Relaxed structures from a DFT study of the reaction PH3(g) → PH2* + H* (dissociative adsorption) at the two atoms of one dimer (bare Si and bare Si) on clean Si(001)-2×1, with one Ge atom just under the site

They can include metastable forms and reference structures, such as a clean host or a free molecule. Learned potentials proposed many of the starting structures, and made any amorphous part.

A slab (GeH35PSi111), relaxed in r2SCAN+rVV10 with the first 64 atoms held:
148
Lattice="15.3748 0 0 0 15.3748 0 0 0 25" pbc="T T F"
H 1.922 0.789 6
H 5.766 0.789 6
H 9.609 0.789 6
H 13.453 0.789 6
H 1.922 3.055 6
H 5.766 3.055 6
H 9.609 3.055 6
H 13.453 3.055 6
H 1.922 4.633 6
H 5.766 4.633 6
H 9.609 4.633 6
H 13.453 4.633 6
H 1.922 6.899 6
H 5.766 6.899 6
H 9.609 6.899 6
H 13.453 6.899 6
H 1.922 8.476 6
H 5.766 8.476 6
H 9.609 8.476 6
H 13.453 8.476 6
H 1.922 10.742 6
H 5.766 10.742 6
H 9.609 10.742 6
H 13.453 10.742 6
H 1.922 12.32 6
H 5.766 12.32 6
H 9.609 12.32 6
H 13.453 12.32 6
H 1.922 14.586 6
H 5.766 14.586 6
H 9.609 14.586 6
H 13.453 14.586 6
Si 1.922 1.922 6.968
Si 5.766 1.922 6.968
Si 9.609 1.922 6.968
Si 13.453 1.922 6.968
Si 1.922 5.766 6.968
Si 5.766 5.766 6.968
Si 9.609 5.766 6.968
Si 13.453 5.766 6.968
Si 1.922 9.609 6.968
Si 5.766 9.609 6.968
Si 9.609 9.609 6.968
Si 13.453 9.609 6.968
Si 1.922 13.453 6.968
Si 5.766 13.453 6.968
Si 9.609 13.453 6.968
Si 13.453 13.453 6.968
Si 0 1.922 8.327
Si 3.844 1.922 8.327
Si 7.687 1.922 8.327
Si 11.531 1.922 8.327
Si 0 5.766 8.327
Si 3.844 5.766 8.327
Si 7.687 5.766 8.327
Si 11.531 5.766 8.327
Si 0 9.609 8.327
Si 3.844 9.609 8.327
Si 7.687 9.609 8.327
Si 11.531 9.609 8.327
Si 0 13.453 8.327
Si 3.844 13.453 8.327
Si 7.687 13.453 8.327
Si 11.531 13.453 8.327
Si 3.862 0 9.686
Si 7.631 0 9.684
Si 11.551 0.002 9.684
Si 15.31 -0.001 9.683
Si 3.904 3.842 9.68
Si 7.671 3.845 9.685
Si 11.589 3.843 9.685
Si 15.352 3.843 9.685
Si 3.858 7.689 9.684
Si 7.631 7.687 9.686
Si 11.55 7.686 9.684
Si 15.308 7.688 9.684
Si 3.91 11.531 9.68
Si 7.674 11.53 9.683
Si 11.597 11.531 9.679
Si 15.357 11.531 9.684
Si 1.89 -0.001 10.941
Si 9.588 0.001 10.944
Si 1.948 3.843 10.938
Si 9.635 3.844 10.95
Si 1.888 7.69 10.942
Si 9.588 7.685 10.948
Si 1.954 11.532 10.934
Si 9.645 11.528 10.937
Si 5.741 0.001 11.14
Si 5.789 3.839 11.136
Si 13.476 3.845 11.145
Si 5.736 7.69 11.137
Si 13.423 7.691 11.146
Si 5.795 11.529 11.136
Si 13.481 11.533 11.141
Si 13.425 15.372 11.144
Si 1.919 1.923 12.267
Si 9.607 1.921 12.275
Si 1.908 5.765 12.264
Si 9.617 5.765 12.273
Si 1.922 9.615 12.266
Si 9.616 9.606 12.262
Si 1.922 13.449 12.266
Si 9.614 13.453 12.255
Si 5.728 5.763 12.531
Si 5.774 9.609 12.547
Si 5.772 13.451 12.542
Si 5.767 1.922 12.552
Si 13.446 1.921 12.552
Si 13.442 5.768 12.555
Si 13.442 9.617 12.554
Si 13.44 13.45 12.554
Si 0.102 1.816 13.801
Si 7.791 1.803 13.812
Si 3.737 2.031 13.799
Si 11.421 2.027 13.811
Si 3.721 5.655 13.797
Si 11.417 5.668 13.814
Si 0.097 5.87 13.803
Ge 7.757 5.868 13.845
Si 0.103 9.509 13.801
Si 7.823 9.525 13.766
Si 3.744 9.718 13.795
Si 11.418 9.744 13.815
Si 3.744 13.345 13.794
Si 11.41 13.331 13.81
Si 7.818 13.54 13.755
Si 0.102 13.555 13.802
Si 2.858 0 14.53
Si 0.988 3.843 14.539
Si 2.854 7.691 14.53
Si 10.541 7.714 14.53
Si 10.533 15.365 14.524
Si 8.688 3.813 14.572
Si 0.992 11.531 14.55
Si 8.554 11.536 14.76
Si 0.632 7.69 15.249
Si 8.31 15.344 15.235
Si 3.213 3.843 15.262
Si 10.917 3.843 15.271
Si 8.327 7.748 15.281
Si 3.231 11.532 15.263
Si 10.913 11.539 15.325
Si 0.636 15.373 15.251
H 6.038 11.551 16.662
P 7.449 11.532 16.767
H 7.678 10.422 17.601
H 7.703 12.619 17.624

A slab (GeH35PSi111), relaxed in r2SCAN+rVV10 with the first 64 atoms held:
148
Lattice="15.3748 0 0 0 15.3748 0 0 0 25" pbc="T T F"
H 1.922 0.789 6
H 5.766 0.789 6
H 9.609 0.789 6
H 13.453 0.789 6
H 1.922 3.055 6
H 5.766 3.055 6
H 9.609 3.055 6
H 13.453 3.055 6
H 1.922 4.633 6
H 5.766 4.633 6
H 9.609 4.633 6
H 13.453 4.633 6
H 1.922 6.899 6
H 5.766 6.899 6
H 9.609 6.899 6
H 13.453 6.899 6
H 1.922 8.476 6
H 5.766 8.476 6
H 9.609 8.476 6
H 13.453 8.476 6
H 1.922 10.742 6
H 5.766 10.742 6
H 9.609 10.742 6
H 13.453 10.742 6
H 1.922 12.32 6
H 5.766 12.32 6
H 9.609 12.32 6
H 13.453 12.32 6
H 1.922 14.586 6
H 5.766 14.586 6
H 9.609 14.586 6
H 13.453 14.586 6
Si 1.922 1.922 6.968
Si 5.766 1.922 6.968
Si 9.609 1.922 6.968
Si 13.453 1.922 6.968
Si 1.922 5.766 6.968
Si 5.766 5.766 6.968
Si 9.609 5.766 6.968
Si 13.453 5.766 6.968
Si 1.922 9.609 6.968
Si 5.766 9.609 6.968
Si 9.609 9.609 6.968
Si 13.453 9.609 6.968
Si 1.922 13.453 6.968
Si 5.766 13.453 6.968
Si 9.609 13.453 6.968
Si 13.453 13.453 6.968
Si 0 1.922 8.327
Si 3.844 1.922 8.327
Si 7.687 1.922 8.327
Si 11.531 1.922 8.327
Si 0 5.766 8.327
Si 3.844 5.766 8.327
Si 7.687 5.766 8.327
Si 11.531 5.766 8.327
Si 0 9.609 8.327
Si 3.844 9.609 8.327
Si 7.687 9.609 8.327
Si 11.531 9.609 8.327
Si 0 13.453 8.327
Si 3.844 13.453 8.327
Si 7.687 13.453 8.327
Si 11.531 13.453 8.327
Si 3.864 0 9.691
Si 7.625 0.001 9.683
Si 11.548 0 9.682
Si 15.314 0 9.679
Si 3.901 3.84 9.678
Si 7.673 3.842 9.687
Si 11.586 3.843 9.688
Si 15.348 3.844 9.686
Si 3.857 7.689 9.684
Si 7.636 7.686 9.681
Si 11.559 7.688 9.679
Si 15.31 7.688 9.68
Si 3.905 11.533 9.68
Si 7.675 11.533 9.686
Si 11.588 11.531 9.687
Si 15.352 11.531 9.686
Si 1.892 0 10.943
Si 9.58 0 10.939
Si 1.947 3.843 10.936
Si 1.889 7.688 10.941
Si 9.594 7.686 10.936
Si 1.951 11.532 10.937
Si 9.633 3.842 10.959
Si 9.635 11.532 10.957
Si 13.428 -0.001 11.133
Si 5.788 3.829 11.131
Si 13.473 3.854 11.149
Si 5.742 7.69 11.129
Si 13.432 7.687 11.143
Si 5.793 11.541 11.135
Si 13.476 11.522 11.147
Si 5.743 0 11.151
Si 1.923 1.924 12.267
Si 9.614 1.913 12.276
Si 1.909 5.763 12.264
Si 9.686 5.772 12.26
Si 1.92 9.612 12.267
Si 9.676 9.602 12.261
Si 1.923 13.451 12.269
Si 9.612 13.462 12.274
Si 13.457 1.919 12.539
Si 5.714 5.758 12.514
Si 5.751 9.614 12.533
Si 13.458 13.454 12.539
Si 5.774 1.922 12.568
Si 13.429 5.773 12.563
Si 13.434 9.603 12.559
Si 5.775 13.453 12.564
Si 7.806 9.617 13.737
Si 0.103 1.816 13.798
Si 7.809 1.788 13.824
Si 3.735 2.031 13.808
Si 11.441 2.018 13.802
Si 3.718 5.65 13.801
Ge 7.776 5.763 13.772
Si 11.413 5.805 13.833
Si 0.092 5.874 13.796
Si 0.097 9.501 13.796
Si 11.416 9.569 13.826
Si 3.735 9.724 13.804
Si 3.738 13.347 13.807
Si 11.439 13.361 13.798
Si 0.104 13.555 13.801
Si 7.806 13.578 13.822
Si 2.843 0.001 14.535
Si 0.977 3.848 14.536
Si 2.848 7.69 14.525
Si 0.983 11.525 14.539
Si 8.759 11.584 14.531
Si 10.554 0.002 14.55
Si 8.779 3.768 14.558
Si 8.737 7.72 14.786
Si 10.987 3.881 15.2
Si 0.631 7.687 15.249
Si 10.966 11.493 15.18
Si 0.619 -0.001 15.257
Si 3.204 3.842 15.271
Si 11.062 7.692 15.257
Si 3.212 11.534 15.269
Si 8.329 15.369 15.294
P 7.815 7.718 16.889
H 6.41 7.719 17.033
H 8.186 6.619 17.685
H 8.187 8.803 17.704

A slab (GeH35PSi111), relaxed in r2SCAN+rVV10 with the first 64 atoms held:
148
Lattice="15.3748 0 0 0 15.3748 0 0 0 25" pbc="T T F"
H 1.922 0.789 6
H 5.766 0.789 6
H 9.609 0.789 6
H 13.453 0.789 6
H 1.922 3.055 6
H 5.766 3.055 6
H 9.609 3.055 6
H 13.453 3.055 6
H 1.922 4.633 6
H 5.766 4.633 6
H 9.609 4.633 6
H 13.453 4.633 6
H 1.922 6.899 6
H 5.766 6.899 6
H 9.609 6.899 6
H 13.453 6.899 6
H 1.922 8.476 6
H 5.766 8.476 6
H 9.609 8.476 6
H 13.453 8.476 6
H 1.922 10.742 6
H 5.766 10.742 6
H 9.609 10.742 6
H 13.453 10.742 6
H 1.922 12.32 6
H 5.766 12.32 6
H 9.609 12.32 6
H 13.453 12.32 6
H 1.922 14.586 6
H 5.766 14.586 6
H 9.609 14.586 6
H 13.453 14.586 6
Si 1.922 1.922 6.968
Si 5.766 1.922 6.968
Si 9.609 1.922 6.968
Si 13.453 1.922 6.968
Si 1.922 5.766 6.968
Si 5.766 5.766 6.968
Si 9.609 5.766 6.968
Si 13.453 5.766 6.968
Si 1.922 9.609 6.968
Si 5.766 9.609 6.968
Si 9.609 9.609 6.968
Si 13.453 9.609 6.968
Si 1.922 13.453 6.968
Si 5.766 13.453 6.968
Si 9.609 13.453 6.968
Si 13.453 13.453 6.968
Si 0 1.922 8.327
Si 3.844 1.922 8.327
Si 7.687 1.922 8.327
Si 11.531 1.922 8.327
Si 0 5.766 8.327
Si 3.844 5.766 8.327
Si 7.687 5.766 8.327
Si 11.531 5.766 8.327
Si 0 9.609 8.327
Si 3.844 9.609 8.327
Si 7.687 9.609 8.327
Si 11.531 9.609 8.327
Si 0 13.453 8.327
Si 3.844 13.453 8.327
Si 7.687 13.453 8.327
Si 11.531 13.453 8.327
Si 3.862 0 9.686
Si 7.63 0 9.685
Si 11.551 0.002 9.683
Si 15.31 0 9.683
Si 3.904 3.842 9.68
Si 7.67 3.844 9.686
Si 11.59 3.843 9.684
Si 15.353 3.844 9.685
Si 3.858 7.689 9.684
Si 7.63 7.687 9.686
Si 11.549 7.686 9.684
Si 15.308 7.688 9.683
Si 3.91 11.531 9.68
Si 7.675 11.53 9.684
Si 11.597 11.531 9.679
Si 15.358 11.531 9.684
Si 1.891 0 10.942
Si 9.588 -0.001 10.943
Si 1.949 3.844 10.937
Si 9.635 3.843 10.948
Si 1.888 7.689 10.941
Si 9.587 7.686 10.949
Si 1.955 11.532 10.935
Si 9.645 11.528 10.938
Si 5.74 0.001 11.141
Si 5.789 3.839 11.138
Si 13.476 3.845 11.144
Si 5.736 7.689 11.138
Si 13.422 7.691 11.145
Si 5.795 11.529 11.137
Si 13.482 11.534 11.14
Si 13.425 15.372 11.143
Si 1.92 1.923 12.267
Si 9.609 1.92 12.273
Si 1.908 5.765 12.265
Si 9.619 5.763 12.272
Si 1.922 9.614 12.266
Si 9.618 9.607 12.264
Si 1.922 13.45 12.266
Si 9.616 13.454 12.257
Si 13.448 1.921 12.55
Si 5.726 5.762 12.533
Si 5.774 9.609 12.549
Si 5.772 13.451 12.544
Si 5.766 1.922 12.554
Si 13.442 5.768 12.553
Si 13.443 9.616 12.551
Si 13.441 13.451 12.552
Si 0.102 1.815 13.8
Si 7.793 1.801 13.81
Si 3.736 2.034 13.803
Si 11.424 2.027 13.81
Si 3.717 5.654 13.801
Si 11.419 5.668 13.812
Si 0.096 5.873 13.802
Ge 7.757 5.865 13.843
Si 0.103 9.508 13.8
Si 7.823 9.526 13.767
Si 3.743 9.716 13.797
Si 11.422 9.744 13.815
Si 3.744 13.348 13.796
Si 11.414 13.332 13.811
Si 7.82 13.542 13.757
Si 0.103 13.556 13.801
Si 2.852 0.001 14.528
Si 0.983 3.844 14.537
Si 2.844 7.69 14.529
Si 10.549 7.714 14.531
Si 0.987 11.532 14.549
Si 10.538 15.366 14.525
Si 8.695 3.812 14.567
Si 8.556 11.537 14.761
Si 8.314 15.346 15.237
Si 3.206 3.844 15.267
Si 10.922 3.842 15.271
Si 0.624 7.69 15.256
Si 8.333 7.747 15.274
Si 3.226 11.532 15.26
Si 10.917 11.539 15.325
Si 0.631 15.373 15.255
H 6.076 11.538 16.722
P 7.488 11.539 16.788
H 7.755 10.444 17.628
H 7.753 12.64 17.622
